Relaxed surfaces of La3Al5O12 (Ia-3d)

Miller indices refer to the conventional cell with roughly a = 12.5 Å. A slab's termination, or an adsorbate's site, needn't be the most stable one. Unless it was free, the lattice is the bulk crystal's, which may come from another functional.

A (100) slab (40 Al, 24 La and 96 O atoms), relaxed in r2SCAN with the first 46 atoms held:
160
Lattice="12.4001 0 0 0 12.4001 0 0 0 28.0401" pbc="T T F"
La 12.213 3.268 6.602
O 0.344 1.066 6.949
O 11.979 5.557 6.924
O 5.691 6.523 6.895
Al 1.201 10.182 6.945
O 6.637 11.994 6.874
O 2.302 11.462 7.18
O 1.974 8.73 7.413
O 11.973 10.265 7.374
O 3.422 4.79 7.647
O 9.812 7.677 7.609
O 8.978 1.311 7.677
O 7.66 3.841 7.847
O 4.79 2.316 7.878
La 7.616 6.203 7.865
La 4.781 12.359 7.901
Al 7.778 0.019 8.064
La 10.868 0.062 8.061
Al 1.448 0.308 8.123
Al 4.672 5.988 8.14
La 1.575 6.085 8.106
Al 10.841 6.309 8.113
Al 3.258 3.077 8.306
Al 9.176 3.104 8.322
O 1.192 3.616 8.414
Al 9.041 9.111 8.375
O 9.001 10.97 8.436
O 11.084 2.668 8.485
Al 3.401 9.02 8.464
O 9.829 4.975 8.641
O 7.416 8.65 8.627
O 4.885 9.852 8.601
O 2.604 1.394 8.741
O 3.577 7.288 8.825
O 6.704 0.491 9.436
O 12.049 6.858 9.383
O 0.429 11.927 9.413
O 5.788 5.574 9.463
Al 0 3.1 9.679
La 6.2 3.1 9.679
La 0 9.3 9.679
Al 6.2 9.3 9.679
O 8.746 2.674 9.953
O 3.655 3.526 9.953
O 9.855 8.875 9.953
O 2.546 9.726 9.953
O 10.574 0.434 10.621
O 1.811 5.742 10.656
O 8.047 6.642 10.69
O 4.379 11.95 10.654
O 0.542 1.852 10.804
O 11.87 4.387 10.792
O 5.608 8.032 10.826
O 6.814 10.556 10.801
Al 0.028 0.024 11.214
La 3.127 1.517 11.21
Al 9.319 1.566 11.23
Al 3.088 4.626 11.242
La 9.317 4.692 11.172
Al 6.236 6.206 11.169
Al 12.397 6.203 11.24
Al 3.114 10.852 11.244
La 9.315 10.866 11.228
Al 6.2 12.375 11.154
La 3.08 7.71 11.323
Al 9.312 7.744 11.255
O 5.643 1.793 11.641
O 11.866 10.535 11.628
O 6.788 4.391 11.663
O 0.573 8.049 11.669
O 8.062 0.428 11.795
O 4.353 5.753 11.806
O 10.607 6.642 11.786
O 1.832 11.967 11.808
O 9.904 2.684 12.5
O 2.521 3.507 12.519
O 8.793 8.888 12.512
O 3.633 9.728 12.526
Al 6.215 3.091 12.704
La 0.012 3.113 12.849
La 6.214 9.29 12.752
Al 0.011 9.298 12.856
O 12.001 0.564 13.013
O 0.419 5.63 13.05
O 6.65 6.777 13.001
O 5.766 11.814 12.989
O 9.719 11.14 13.713
O 3.49 1.271 13.772
O 7.501 2.532 13.804
O 4.923 3.64 13.809
O 8.942 4.919 13.752
O 2.716 7.451 13.766
O 11.156 8.753 13.998
O 1.272 9.848 13.997
La 7.759 0.018 14.232
Al 10.813 0.047 14.228
La 4.676 6.158 14.25
Al 7.823 6.227 14.21
Al 4.61 12.361 14.219
Al 9.325 3.101 14.339
Al 1.612 6.144 14.262
Al 9.349 9.287 14.349
La 1.549 0.017 14.44
Al 3.096 3.081 14.366
Al 3.086 9.313 14.372
La 10.866 6.148 14.51
O 4.93 8.741 14.739
O 7.504 9.855 14.732
O 9.704 1.291 14.873
O 1.281 2.55 14.875
O 11.15 3.629 14.871
O 2.723 4.893 14.896
O 8.898 7.475 14.884
O 3.525 11.127 14.905
O 5.728 0.532 15.459
O 6.713 5.656 15.462
O 0.562 6.733 15.522
O 11.871 11.879 15.496
La 6.213 3.088 15.693
Al 6.22 9.299 15.822
Al 0.018 3.096 16.107
O 8.599 3.435 16.141
La 0.013 9.296 16.124
O 3.834 2.752 16.175
O 2.587 8.905 16.193
O 9.842 9.699 16.183
O 8.009 12.054 16.848
O 4.43 6.548 16.858
O 10.07 5.497 17.014
O 6.613 8.048 17.009
O 5.825 10.554 16.999
O 2.345 0.732 17.144
O 11.8 1.749 17.111
O 0.624 4.453 17.112
Al 6.235 6.224 17.11
Al 6.207 12.377 17.109
Al 0.415 6.24 17.242
Al 12.025 12.364 17.222
Al 3.245 7.776 17.405
Al 9.192 10.83 17.397
La 9.281 1.629 17.517
La 3.163 4.568 17.537
Al 8.633 4.651 17.544
La 9.361 7.666 17.51
La 3.058 10.958 17.51
Al 3.81 1.554 17.612
O 6.692 1.681 17.642
O 5.75 4.52 17.641
O 11.713 7.577 17.623
O 0.709 11.012 17.599
O 10.437 11.958 17.938
O 2.004 6.641 17.952
O 4.734 0.109 18.118
O 7.72 6.085 18.1
Al 6.231 3.104 18.607
O 4.006 8.836 18.599
O 8.424 9.774 18.592
O 4.424 2.744 18.841
O 8.046 3.464 18.801
La 6.209 9.318 18.908

A (100) slab (40 Al, 24 La and 96 O atoms), relaxed in r2SCAN with the first 46 atoms held:
160
Lattice="12.4001 0 0 0 12.4001 0 0 0 28.0401" pbc="T T F"
O 4.414 2.721 6.618
La 6.175 9.329 6.602
O 8.071 3.49 6.655
Al 6.232 3.115 6.797
O 3.951 8.821 6.947
O 8.432 9.788 6.944
O 4.699 0.091 7.383
O 7.78 6.099 7.463
O 1.861 6.602 7.597
O 10.505 11.994 7.582
O 6.721 1.68 7.747
O 5.717 4.545 7.727
Al 3.752 1.545 7.818
Al 8.75 4.667 7.867
O 11.674 7.713 7.918
O 0.725 10.931 7.907
La 9.366 1.655 7.995
La 3.022 4.555 7.995
La 9.414 7.718 7.979
La 2.993 10.925 7.994
Al 3.13 7.746 8.114
Al 9.246 10.855 8.113
O 2.236 0.755 8.194
O 10.292 5.462 8.203
Al 12.155 12.389 8.248
Al 0.173 6.189 8.253
Al 6.19 6.214 8.304
Al 6.23 12.393 8.303
O 6.538 8.043 8.464
O 5.856 10.568 8.491
O 11.812 1.765 8.562
O 0.596 4.42 8.567
O 4.353 6.524 8.627
O 8.043 12.08 8.635
O 3.792 2.724 9.312
O 8.656 3.499 9.334
O 2.551 8.883 9.385
O 9.838 9.729 9.385
Al 0 3.1 9.661
La 6.2 3.1 9.661
La 0 9.3 9.661
Al 6.2 9.3 9.661
O 5.774 0.554 9.934
O 6.626 5.646 9.934
O 0.426 6.755 9.934
O 11.975 11.846 9.934
O 9.726 1.296 10.598
O 2.683 4.896 10.586
O 8.878 7.46 10.579
O 3.526 11.14 10.585
O 1.288 2.514 10.761
O 11.121 3.681 10.769
O 4.921 8.756 10.775
O 7.478 9.851 10.769
La 1.571 0.026 11.136
Al 3.12 3.082 11.138
La 10.831 6.177 11.125
Al 3.106 9.32 11.139
Al 9.295 9.301 11.144
La 7.769 0.03 11.213
Al 10.854 0.039 11.192
Al 9.292 3.111 11.157
Al 1.554 6.158 11.165
La 4.642 6.162 11.195
Al 7.751 6.217 11.2
Al 4.658 12.374 11.205
O 7.472 2.54 11.647
O 11.127 8.758 11.639
O 1.274 9.872 11.639
O 3.544 1.267 11.709
O 4.937 3.632 11.657
O 8.866 4.931 11.718
O 2.662 7.451 11.713
O 9.745 11.156 11.758
O 6.613 6.766 12.449
O 11.991 0.548 12.48
O 0.424 5.656 12.454
O 5.778 11.828 12.479
La 0.007 3.117 12.752
Al 6.209 3.085 12.821
Al 0 9.317 12.763
La 6.202 9.288 12.786
O 2.52 3.512 12.941
O 9.887 2.678 12.96
O 8.752 8.896 12.95
O 3.635 9.738 12.982
O 8.058 0.392 13.687
O 4.35 5.79 13.669
O 10.589 6.62 13.675
O 1.834 12 13.719
O 5.681 1.79 13.934
O 6.752 4.376 13.901
O 0.542 8.053 13.906
O 11.875 10.562 13.958
La 3.051 7.714 14.127
La 3.227 1.531 14.237
Al 9.327 1.536 14.196
Al 3.08 4.656 14.173
Al 9.295 7.738 14.175
La 9.321 10.87 14.218
Al 0.026 0.037 14.311
La 9.209 4.689 14.271
Al 6.212 6.181 14.333
Al 12.384 6.218 14.261
Al 3.098 10.855 14.266
Al 6.209 12.372 14.361
O 11.859 4.42 14.749
O 5.57 8.027 14.723
O 0.491 1.871 14.756
O 1.801 5.742 14.827
O 8.018 6.681 14.756
O 6.799 10.52 14.771
O 10.573 0.431 14.878
O 4.385 11.915 14.866
O 8.761 2.656 15.416
O 3.658 3.565 15.403
O 9.906 8.872 15.438
O 2.496 9.689 15.532
Al 12.366 3.146 15.866
Al 6.154 9.258 15.931
La 12.351 9.313 15.92
O 6.689 0.461 16.107
La 6.249 3.054 16.136
O 5.851 5.579 16.088
O 12.05 6.862 16.107
O 0.44 11.937 16.118
O 2.633 1.382 16.671
O 9.765 5.007 16.733
O 3.566 7.275 16.652
O 7.416 8.596 16.916
Al 3.349 8.996 16.983
Al 9.058 9.076 17.029
O 4.846 9.831 16.98
O 9.023 10.921 17.048
O 11.073 2.718 17.083
Al 3.201 3.106 17.077
Al 9.232 3.062 17.09
O 1.23 3.596 17.098
Al 4.671 6.015 17.346
La 1.572 6.077 17.327
Al 10.83 6.277 17.308
La 10.884 0.063 17.441
Al 1.473 0.339 17.354
Al 7.794 12.336 17.426
La 4.763 12.309 17.633
O 8.961 1.268 17.728
O 4.711 2.33 17.654
O 7.766 3.792 17.737
La 7.636 6.212 17.724
O 3.437 4.794 17.773
O 9.839 7.671 17.824
O 1.947 8.752 18.076
O 11.988 10.33 18.222
O 2.326 11.506 18.332
O 0.383 1.106 18.537
O 11.931 5.492 18.512
O 5.684 6.497 18.627
Al 1.23 10.223 18.58
O 6.643 11.956 18.628
La 12.282 3.27 18.958

A (100) slab with H2O added as an adsorbate (40 Al, 2 H, 24 La and 97 O atoms), relaxed in r2SCAN with the first 46 atoms held:
163
Lattice="12.4001 0 0 0 12.4001 0 0 0 28.0401" pbc="T T F"
La 12.213 3.268 6.602
O 0.344 1.066 6.949
O 11.979 5.557 6.924
O 5.691 6.523 6.895
Al 1.201 10.182 6.945
O 6.637 11.994 6.874
O 2.302 11.462 7.18
O 1.974 8.73 7.413
O 11.973 10.265 7.374
O 3.422 4.79 7.647
O 9.812 7.677 7.609
O 8.978 1.311 7.677
O 7.66 3.841 7.847
O 4.79 2.316 7.878
La 7.616 6.203 7.865
La 4.781 12.359 7.901
Al 7.778 0.019 8.064
La 10.868 0.062 8.061
Al 1.448 0.308 8.123
Al 4.672 5.988 8.14
La 1.575 6.085 8.106
Al 10.841 6.309 8.113
Al 3.258 3.077 8.306
Al 9.176 3.104 8.322
O 1.192 3.616 8.414
Al 9.041 9.111 8.375
O 9.001 10.97 8.436
O 11.084 2.668 8.485
Al 3.401 9.02 8.464
O 9.829 4.975 8.641
O 7.416 8.65 8.627
O 4.885 9.852 8.601
O 2.604 1.394 8.741
O 3.577 7.288 8.825
O 6.704 0.491 9.436
O 12.049 6.858 9.383
O 0.429 11.927 9.413
O 5.788 5.574 9.463
Al 0 3.1 9.679
La 6.2 3.1 9.679
La 0 9.3 9.679
Al 6.2 9.3 9.679
O 8.746 2.674 9.953
O 3.655 3.526 9.953
O 9.855 8.875 9.953
O 2.546 9.726 9.953
O 10.565 0.432 10.605
O 1.82 5.744 10.631
O 8.03 6.645 10.702
O 4.398 11.949 10.663
O 0.544 1.847 10.79
O 11.867 4.394 10.776
O 5.604 8.037 10.838
O 6.819 10.551 10.813
Al 0.021 0.026 11.194
La 3.149 1.518 11.203
Al 9.315 1.564 11.225
Al 3.092 4.631 11.233
La 9.291 4.69 11.157
Al 0.01 6.202 11.207
Al 6.22 6.204 11.187
Al 3.132 10.847 11.237
La 9.312 10.867 11.239
Al 6.214 12.378 11.171
La 3.084 7.711 11.331
Al 9.294 7.75 11.251
O 11.868 10.536 11.623
O 5.656 1.804 11.666
O 6.768 4.385 11.687
O 0.574 8.051 11.659
O 8.064 0.429 11.801
O 4.35 5.755 11.815
O 10.605 6.648 11.762
O 1.84 11.962 11.772
O 9.876 2.696 12.485
O 2.543 3.506 12.503
O 8.777 8.879 12.527
O 3.652 9.73 12.532
La 0.007 3.11 12.818
Al 6.21 3.095 12.768
Al 0.017 9.3 12.849
La 6.214 9.292 12.785
O 11.981 0.555 12.977
O 0.445 5.648 13.002
O 6.622 6.78 13.029
O 5.791 11.815 13.016
O 8.917 4.947 13.715
O 9.72 11.13 13.725
O 3.516 1.259 13.758
O 2.703 7.46 13.784
O 7.485 2.549 13.89
O 4.923 3.636 13.892
O 11.141 8.756 13.968
O 1.295 9.835 13.976
Al 10.846 0.018 14.235
Al 7.785 6.212 14.243
La 7.779 0.039 14.262
Al 3.084 3.089 14.329
Al 9.322 3.122 14.312
La 4.652 6.146 14.281
Al 1.572 6.169 14.275
La 10.854 6.227 14.31
La 1.566 12.361 14.313
Al 4.644 12.375 14.25
Al 3.105 9.302 14.381
Al 9.334 9.299 14.364
O 9.75 1.286 14.85
O 1.273 2.558 14.79
O 11.155 3.656 14.795
O 4.942 8.742 14.798
O 7.487 9.856 14.792
O 2.68 4.913 14.885
O 8.87 7.464 14.923
O 3.569 11.119 14.932
O 5.776 0.588 15.479
O 6.654 5.604 15.474
O 0.438 6.723 15.493
O 11.96 11.84 15.461
La 6.189 3.082 15.858
Al 6.213 9.313 15.905
Al 0.013 3.096 16.008
O 3.692 2.729 16.137
O 8.721 3.51 16.073
La 0.022 9.291 16.138
O 2.61 8.868 16.189
O 9.84 9.715 16.165
O 1.883 0.546 16.836
O 4.439 6.462 16.949
O 8.018 12.082 16.868
O 11.843 1.764 17.032
O 0.614 4.415 17.04
O 10.548 5.552 17.035
O 6.591 8.016 17.103
O 5.822 10.604 17.127
Al 6.178 0.097 17.17
Al 6.289 6.11 17.166
Al 0.073 6.17 17.194
Al 12.325 12.391 17.16
Al 3.263 1.495 17.34
La 9.479 1.585 17.427
Al 9.068 4.663 17.408
Al 3.201 7.705 17.423
Al 9.246 10.879 17.393
La 2.922 4.615 17.488
La 9.404 7.765 17.519
La 3.059 10.833 17.506
O 11.685 7.727 17.683
O 0.762 10.862 17.681
O 4.483 0.321 17.835
O 6.793 1.732 17.845
O 7.967 5.984 17.835
O 10.593 11.94 17.837
O 5.897 4.412 17.881
O 1.841 6.644 17.85
O 3.994 8.797 18.594
O 8.446 9.801 18.58
O 8.66 3.506 18.713
O 3.027 2.527 18.794
Al 6.885 3.239 18.851
La 6.228 9.28 18.956
H 3.69 2.38 19.479
O 6.152 3.122 20.412
H 6.637 2.762 21.152

A (100) slab with H2O added as an adsorbate (40 Al, 2 H, 24 La and 97 O atoms), relaxed in r2SCAN with the first 46 atoms held:
163
Lattice="12.4001 0 0 0 12.4001 0 0 0 28.0401" pbc="T T F"
O 4.414 2.721 6.618
La 6.175 9.329 6.602
O 8.071 3.49 6.655
Al 6.232 3.115 6.797
O 3.951 8.821 6.947
O 8.432 9.788 6.944
O 4.699 0.091 7.383
O 7.78 6.099 7.463
O 1.861 6.602 7.597
O 10.505 11.994 7.582
O 6.721 1.68 7.747
O 5.717 4.545 7.727
Al 3.752 1.545 7.818
Al 8.75 4.667 7.867
O 11.674 7.713 7.918
O 0.725 10.931 7.907
La 9.366 1.655 7.995
La 3.022 4.555 7.995
La 9.414 7.718 7.979
La 2.993 10.925 7.994
Al 3.13 7.746 8.114
Al 9.246 10.855 8.113
O 2.236 0.755 8.194
O 10.292 5.462 8.203
Al 12.155 12.389 8.248
Al 0.173 6.189 8.253
Al 6.19 6.214 8.304
Al 6.23 12.393 8.303
O 6.538 8.043 8.464
O 5.856 10.568 8.491
O 11.812 1.765 8.562
O 0.596 4.42 8.567
O 4.353 6.524 8.627
O 8.043 12.08 8.635
O 3.792 2.724 9.312
O 8.656 3.499 9.334
O 2.551 8.883 9.385
O 9.838 9.729 9.385
Al 0 3.1 9.661
La 6.2 3.1 9.661
La 0 9.3 9.661
Al 6.2 9.3 9.661
O 5.774 0.554 9.934
O 6.626 5.646 9.934
O 0.426 6.755 9.934
O 11.975 11.846 9.934
O 9.719 1.296 10.595
O 2.685 4.898 10.587
O 8.876 7.458 10.577
O 3.526 11.145 10.576
O 1.291 2.52 10.762
O 11.119 3.681 10.768
O 4.924 8.75 10.772
O 7.479 9.85 10.77
La 1.569 0.03 11.133
Al 3.121 3.085 11.139
La 10.833 6.185 11.135
Al 3.106 9.322 11.134
Al 9.297 9.297 11.146
La 7.766 0.025 11.213
Al 10.851 0.039 11.188
Al 9.293 3.111 11.155
Al 1.553 6.16 11.166
La 4.639 6.166 11.192
Al 7.754 6.213 11.198
Al 4.655 12.378 11.202
O 11.124 8.756 11.638
O 1.274 9.869 11.636
O 3.547 1.274 11.709
O 7.47 2.545 11.654
O 4.939 3.64 11.659
O 8.867 4.929 11.722
O 2.666 7.449 11.711
O 9.742 11.153 11.754
O 11.983 0.566 12.467
O 0.426 5.656 12.457
O 6.619 6.754 12.456
O 5.773 11.827 12.476
La 0.011 3.13 12.752
Al 6.207 3.09 12.824
La 6.203 9.294 12.786
Al 12.398 9.317 12.771
O 2.525 3.52 12.948
O 9.882 2.672 12.96
O 8.747 8.879 12.955
O 3.648 9.74 12.955
O 8.044 0.369 13.682
O 4.356 5.791 13.687
O 10.581 6.616 13.677
O 1.837 12.018 13.681
O 5.678 1.796 13.941
O 6.74 4.373 13.929
O 0.552 8.047 13.891
O 11.869 10.578 13.935
La 3.036 7.727 14.125
La 3.206 1.535 14.242
Al 9.317 1.513 14.176
Al 3.076 4.664 14.183
Al 9.294 7.73 14.193
Al 3.102 10.869 14.219
La 9.344 10.852 14.218
Al 0.002 0.042 14.289
La 9.231 4.67 14.276
Al 6.202 6.187 14.304
Al 12.388 6.245 14.271
Al 6.203 12.364 14.361
O 0.478 1.889 14.745
O 5.573 8.018 14.717
O 11.856 4.435 14.756
O 1.809 5.752 14.843
O 8.003 6.672 14.791
O 6.782 10.514 14.784
O 4.38 11.924 14.847
O 10.559 0.427 14.865
O 8.739 2.609 15.413
O 3.661 3.577 15.42
O 9.883 8.863 15.453
O 2.505 9.711 15.464
Al 12.348 3.151 15.868
Al 6.124 9.254 15.935
La 0.035 9.389 15.989
O 6.67 0.461 16.114
La 6.22 3.011 16.123
O 5.861 5.612 16.121
O 12.085 6.909 16.113
O 0.413 11.957 16.059
O 9.751 5.222 16.616
O 2.627 1.358 16.674
O 3.584 7.328 16.691
O 7.39 8.579 16.933
Al 3.252 9.083 16.989
Al 9.042 9.093 17.036
O 4.814 9.821 16.981
O 8.984 10.909 17.046
Al 9.181 2.842 17.108
O 11.019 2.751 17.084
Al 3.168 3.097 17.082
O 1.221 3.591 17.098
Al 1.486 0.241 17.323
Al 4.611 6.006 17.275
Al 10.867 6.359 17.305
La 1.545 6.146 17.361
Al 7.756 12.272 17.431
La 7.791 6.19 17.468
La 10.913 12.383 17.478
La 4.71 12.274 17.631
O 4.693 2.35 17.667
O 7.839 3.802 17.691
O 8.928 1.183 17.776
O 3.426 4.805 17.793
O 9.814 7.698 17.853
O 1.769 8.71 17.912
O 11.982 10.367 18.121
O 2.329 11.324 18.149
O 0.41 1.084 18.494
O 11.911 5.485 18.492
O 6.593 11.894 18.621
O 5.594 6.416 18.698
La 12.29 3.244 18.945
Al 1.17 10.13 18.856
H 5.273 6.116 19.548
O 1.197 9.965 20.565
H 1.961 10.224 21.074

A (100) slab with H2O added as an adsorbate (40 Al, 2 H, 24 La and 97 O atoms), relaxed in r2SCAN with the first 46 atoms held:
163
Lattice="12.4001 0 0 0 12.4001 0 0 0 28.0401" pbc="T T F"
O 4.414 2.721 6.618
La 6.175 9.329 6.602
O 8.071 3.49 6.655
Al 6.232 3.115 6.797
O 3.951 8.821 6.947
O 8.432 9.788 6.944
O 4.699 0.091 7.383
O 7.78 6.099 7.463
O 1.861 6.602 7.597
O 10.505 11.994 7.582
O 6.721 1.68 7.747
O 5.717 4.545 7.727
Al 3.752 1.545 7.818
Al 8.75 4.667 7.867
O 11.674 7.713 7.918
O 0.725 10.931 7.907
La 9.366 1.655 7.995
La 3.022 4.555 7.995
La 9.414 7.718 7.979
La 2.993 10.925 7.994
Al 3.13 7.746 8.114
Al 9.246 10.855 8.113
O 2.236 0.755 8.194
O 10.292 5.462 8.203
Al 12.155 12.389 8.248
Al 0.173 6.189 8.253
Al 6.19 6.214 8.304
Al 6.23 12.393 8.303
O 6.538 8.043 8.464
O 5.856 10.568 8.491
O 11.812 1.765 8.562
O 0.596 4.42 8.567
O 4.353 6.524 8.627
O 8.043 12.08 8.635
O 3.792 2.724 9.312
O 8.656 3.499 9.334
O 2.551 8.883 9.385
O 9.838 9.729 9.385
Al 0 3.1 9.661
La 6.2 3.1 9.661
La 0 9.3 9.661
Al 6.2 9.3 9.661
O 5.774 0.554 9.934
O 6.626 5.646 9.934
O 0.426 6.755 9.934
O 11.975 11.846 9.934
O 9.724 1.295 10.598
O 2.683 4.896 10.587
O 8.878 7.46 10.58
O 3.526 11.141 10.582
O 1.289 2.515 10.759
O 11.12 3.682 10.767
O 4.922 8.753 10.774
O 7.479 9.851 10.77
La 1.571 0.027 11.132
Al 3.121 3.083 11.139
La 10.831 6.18 11.127
Al 3.107 9.32 11.138
Al 9.296 9.299 11.146
La 7.768 0.028 11.213
Al 10.853 0.038 11.191
Al 9.291 3.111 11.156
Al 1.554 6.159 11.165
La 4.642 6.162 11.195
Al 7.751 6.216 11.2
Al 4.657 12.376 11.204
O 7.472 2.54 11.649
O 11.127 8.758 11.641
O 1.274 9.869 11.641
O 3.544 1.269 11.71
O 4.937 3.633 11.657
O 8.866 4.93 11.719
O 2.663 7.45 11.712
O 9.744 11.155 11.759
O 11.991 0.55 12.475
O 0.423 5.658 12.455
O 6.615 6.763 12.453
O 5.777 11.828 12.478
La 0.007 3.121 12.747
Al 6.208 3.085 12.822
Al 0 9.317 12.769
La 6.204 9.286 12.787
O 2.519 3.513 12.943
O 9.885 2.678 12.959
O 8.752 8.893 12.954
O 3.642 9.737 12.972
O 8.055 0.389 13.688
O 4.348 5.787 13.671
O 10.585 6.619 13.676
O 1.837 12.002 13.705
O 5.678 1.791 13.935
O 6.751 4.375 13.904
O 0.541 8.051 13.911
O 11.876 10.567 13.957
La 3.047 7.715 14.122
La 3.219 1.532 14.239
Al 9.324 1.535 14.193
Al 3.077 4.656 14.176
Al 9.296 7.738 14.185
Al 3.102 10.857 14.25
La 9.326 10.865 14.217
Al 0.027 0.035 14.301
La 9.208 4.688 14.269
Al 6.207 6.181 14.335
Al 12.379 6.225 14.266
Al 6.21 12.373 14.36
O 0.494 1.871 14.745
O 11.855 4.419 14.746
O 5.57 8.023 14.723
O 1.799 5.743 14.83
O 8.018 6.679 14.77
O 6.791 10.52 14.774
O 10.572 0.432 14.871
O 4.383 11.918 14.865
O 8.761 2.653 15.417
O 3.65 3.563 15.407
O 9.905 8.874 15.445
O 2.499 9.694 15.506
Al 12.366 3.142 15.854
Al 6.143 9.256 15.935
La 12.38 9.335 15.947
O 6.687 0.461 16.109
La 6.242 3.052 16.135
O 5.84 5.577 16.089
O 12.041 6.86 16.111
O 0.44 11.941 16.104
O 2.62 1.375 16.688
O 9.768 4.999 16.744
O 3.567 7.283 16.659
O 7.411 8.603 16.921
Al 3.318 9.009 16.976
Al 9.057 9.08 17.031
O 4.83 9.826 16.982
O 11.077 2.708 17.076
Al 3.194 3.103 17.081
Al 9.228 3.061 17.091
O 1.224 3.593 17.092
O 9.011 10.926 17.058
La 1.569 6.093 17.32
Al 10.828 6.277 17.316
La 10.884 0.059 17.418
Al 1.476 0.3 17.363
Al 4.664 6.017 17.352
Al 7.787 12.339 17.437
La 4.75 12.3 17.606
O 8.958 1.27 17.739
O 4.704 2.328 17.658
O 7.76 3.79 17.734
La 7.632 6.213 17.698
O 3.427 4.795 17.781
O 9.83 7.669 17.834
O 1.876 8.743 18.006
O 11.968 10.344 18.2
O 2.329 11.453 18.309
O 11.928 5.495 18.526
O 0.388 1.068 18.566
O 5.687 6.488 18.632
O 6.626 11.963 18.635
Al 1.201 10.189 18.684
La 12.287 3.263 18.934
O 1.182 10.165 20.604
H 0.283 10.183 20.955
H 1.673 10.911 20.971

A (100) slab with H2O added as an adsorbate (40 Al, 2 H, 24 La and 97 O atoms), relaxed in r2SCAN with the first 46 atoms held:
163
Lattice="12.4001 0 0 0 12.4001 0 0 0 28.0401" pbc="T T F"
La 12.213 3.268 6.602
O 0.344 1.066 6.949
O 11.979 5.557 6.924
O 5.691 6.523 6.895
Al 1.201 10.182 6.945
O 6.637 11.994 6.874
O 2.302 11.462 7.18
O 1.974 8.73 7.413
O 11.973 10.265 7.374
O 3.422 4.79 7.647
O 9.812 7.677 7.609
O 8.978 1.311 7.677
O 7.66 3.841 7.847
O 4.79 2.316 7.878
La 7.616 6.203 7.865
La 4.781 12.359 7.901
Al 7.778 0.019 8.064
La 10.868 0.062 8.061
Al 1.448 0.308 8.123
Al 4.672 5.988 8.14
La 1.575 6.085 8.106
Al 10.841 6.309 8.113
Al 3.258 3.077 8.306
Al 9.176 3.104 8.322
O 1.192 3.616 8.414
Al 9.041 9.111 8.375
O 9.001 10.97 8.436
O 11.084 2.668 8.485
Al 3.401 9.02 8.464
O 9.829 4.975 8.641
O 7.416 8.65 8.627
O 4.885 9.852 8.601
O 2.604 1.394 8.741
O 3.577 7.288 8.825
O 6.704 0.491 9.436
O 12.049 6.858 9.383
O 0.429 11.927 9.413
O 5.788 5.574 9.463
Al 0 3.1 9.679
La 6.2 3.1 9.679
La 0 9.3 9.679
Al 6.2 9.3 9.679
O 8.746 2.674 9.953
O 3.655 3.526 9.953
O 9.855 8.875 9.953
O 2.546 9.726 9.953
O 10.565 0.432 10.605
O 1.82 5.744 10.631
O 8.03 6.645 10.702
O 4.399 11.949 10.663
O 0.544 1.847 10.79
O 11.867 4.394 10.776
O 5.605 8.037 10.838
O 6.819 10.551 10.814
Al 0.02 0.026 11.193
La 3.149 1.517 11.203
Al 9.315 1.564 11.225
Al 3.093 4.631 11.233
La 9.291 4.691 11.156
Al 0.011 6.202 11.206
Al 6.22 6.204 11.187
Al 3.133 10.847 11.236
La 9.312 10.867 11.238
Al 6.215 12.379 11.171
La 3.084 7.711 11.33
Al 9.295 7.75 11.251
O 11.868 10.536 11.623
O 5.656 1.804 11.667
O 6.769 4.385 11.687
O 0.575 8.051 11.659
O 8.064 0.429 11.802
O 4.35 5.755 11.815
O 10.605 6.649 11.762
O 1.84 11.962 11.771
O 9.876 2.696 12.485
O 2.544 3.507 12.503
O 8.777 8.879 12.527
O 3.653 9.73 12.532
La 0.007 3.11 12.817
Al 6.21 3.095 12.768
Al 0.017 9.3 12.848
La 6.214 9.292 12.786
O 11.981 0.555 12.976
O 0.446 5.648 13.001
O 6.622 6.78 13.03
O 5.791 11.816 13.017
O 8.917 4.948 13.713
O 9.719 11.13 13.723
O 3.516 1.259 13.759
O 2.705 7.461 13.783
O 7.485 2.549 13.89
O 4.923 3.638 13.892
O 11.141 8.756 13.968
O 1.296 9.835 13.975
Al 10.846 0.017 14.233
Al 7.786 6.213 14.243
La 7.778 0.04 14.262
Al 3.086 3.09 14.328
Al 9.322 3.122 14.309
La 4.654 6.146 14.282
Al 1.573 6.171 14.275
La 10.855 6.228 14.308
La 1.566 12.36 14.31
Al 4.644 12.376 14.25
Al 3.106 9.301 14.38
Al 9.335 9.3 14.363
O 9.75 1.285 14.849
O 1.275 2.559 14.789
O 11.156 3.654 14.794
O 4.943 8.741 14.8
O 7.487 9.857 14.793
O 2.68 4.915 14.886
O 8.87 7.465 14.922
O 3.571 11.118 14.932
O 5.775 0.59 15.48
O 6.655 5.605 15.476
O 0.44 6.726 15.492
O 11.959 11.837 15.458
La 6.19 3.084 15.86
Al 6.214 9.313 15.906
Al 0.015 3.096 16.006
O 3.694 2.733 16.137
O 8.723 3.512 16.07
La 0.024 9.29 16.138
O 2.612 8.868 16.189
O 9.839 9.717 16.164
O 1.889 0.539 16.82
O 8.018 12.084 16.869
O 11.848 1.761 17.029
O 0.613 4.416 17.039
O 10.552 5.556 17.023
O 4.442 6.461 16.952
O 6.592 8.017 17.107
O 5.822 10.607 17.127
Al 6.179 0.102 17.172
Al 6.292 6.11 17.169
Al 0.071 6.171 17.191
Al 12.323 12.388 17.155
Al 3.26 1.493 17.33
La 9.481 1.586 17.423
Al 9.075 4.665 17.401
Al 3.203 7.706 17.423
Al 9.246 10.88 17.392
La 2.921 4.615 17.489
La 9.404 7.768 17.518
La 3.062 10.834 17.501
O 11.686 7.728 17.685
O 0.762 10.863 17.68
O 4.483 0.327 17.84
O 6.795 1.737 17.845
O 7.972 5.984 17.833
O 1.843 6.644 17.849
O 10.594 11.941 17.835
O 5.905 4.411 17.886
O 3.994 8.799 18.595
O 8.447 9.803 18.581
O 8.676 3.508 18.708
O 2.995 2.521 18.781
Al 6.901 3.241 18.855
La 6.228 9.287 18.958
H 3.615 2.339 19.495
O 6.21 3.107 20.433
H 6.754 2.925 21.197
